Relaxed crystal structures

In3VO6 (R-3), relaxed in r2SCAN+U:
{"group": "R-3", "cell": {"a": 9.013, "c": 10.575}, "sites": [["In", "18f", 0.0421, 0.2676, 0.2061], ["V", "3a", 0, 0, 0], ["V", "3b", 0, 0, 0.5], ["O", "18f", 0.0246, 0.2061, 0.4023], ["O", "18f", 0.0261, 0.186, 0.8807]]}

In3VO6 (Ia-3), relaxed in r2SCAN+U:
{"group": "Ia-3", "cell": {"a": 9.984}, "sites": [["V", "8b", 0.25, 0.25, 0.25], ["In", "24d", 0.4645, 0, 0.25], ["O", "48e", 0.3843, 0.161, 0.3796]]}

KTh2V3O12 (C2/c), relaxed in r2SCAN+U:
{"group": "C2/c", "cell": {"a": 18.545, "b": 7.123, "c": 8.117, "beta": 100.97}, "sites": [["K", "4e", 0, 0.1184, 0.25], ["Th", "8f", 0.1537, 0.4074, 0.0355], ["V", "4e", 0, 0.6098, 0.25], ["V", "8f", 0.1894, 0.0819, 0.6843], ["O", "8f", 0.0314, 0.2635, 0.9254], ["O", "8f", 0.076, 0.4727, 0.2454], ["O", "8f", 0.139, 0.1169, 0.1664], ["O", "8f", 0.1498, 0.2621, 0.5629], ["O", "8f", 0.2039, 0.1496, 0.8908], ["O", "8f", 0.2195, 0.4625, 0.3239]]}

ScV2O6 (P1), relaxed in r2SCAN+U:
{"group": "P1", "cell": {"a": 7.295, "b": 9.232, "c": 4.894, "alpha": 91.44, "beta": 91.8, "gamma": 103.12}, "sites": [["Sc", "1a", 0, 0.5, 0], ["Sc", "1a", 0.028, 0.1578, 0.0114], ["Sc", "1a", 0.9735, 0.8282, 0.9731], ["V", "1a", 0.7112, 0.9675, 0.4746], ["V", "1a", 0.3044, 0.0217, 0.5262], ["V", "1a", 0.7093, 0.5947, 0.4729], ["V", "1a", 0.2937, 0.3837, 0.526], ["V", "1a", 0.5878, 0.2545, 0.1247], ["V", "1a", 0.4277, 0.733, 0.8622], ["O", "1a", 0.1756, 0.4763, 0.3388], ["O", "1a", 0.8431, 0.5054, 0.6458], ["O", "1a", 0.8535, 0.6355, 0.1602], ["O", "1a", 0.1674, 0.3592, 0.8232], ["O", "1a", 0.187, 0.694, 0.8868], ["O", "1a", 0.8296, 0.2967, 0.1004], ["O", "1a", 0.1565, 0.0151, 0.8332], ["O", "1a", 0.8565, 0.9778, 0.161], ["O", "1a", 0.1773, 0.8917, 0.3307], ["O", "1a", 0.8385, 0.105, 0.659], ["O", "1a", 0.7836, 0.7939, 0.6292], ["O", "1a", 0.2225, 0.201, 0.3742], ["O", "1a", 0.4774, 0.9043, 0.6928], ["O", "1a", 0.5346, 0.0868, 0.298], ["O", "1a", 0.4745, 0.5731, 0.6847], ["O", "1a", 0.5316, 0.407, 0.307], ["O", "1a", 0.5265, 0.75, 0.1706], ["O", "1a", 0.4841, 0.236, 0.8175]]}

TiV2O5 (C2/c), relaxed in r2SCAN+U:
{"group": "C2/c", "cell": {"a": 10.161, "b": 5.087, "c": 7.026, "beta": 112.2}, "sites": [["V", "8f", 0.1299, 0.5036, 0.221], ["Ti", "4a", 0, 0, 0], ["O", "4e", 0, 0.1845, 0.25], ["O", "8f", 0.0775, 0.3372, 0.9444], ["O", "8f", 0.1873, 0.1425, 0.6571]]}
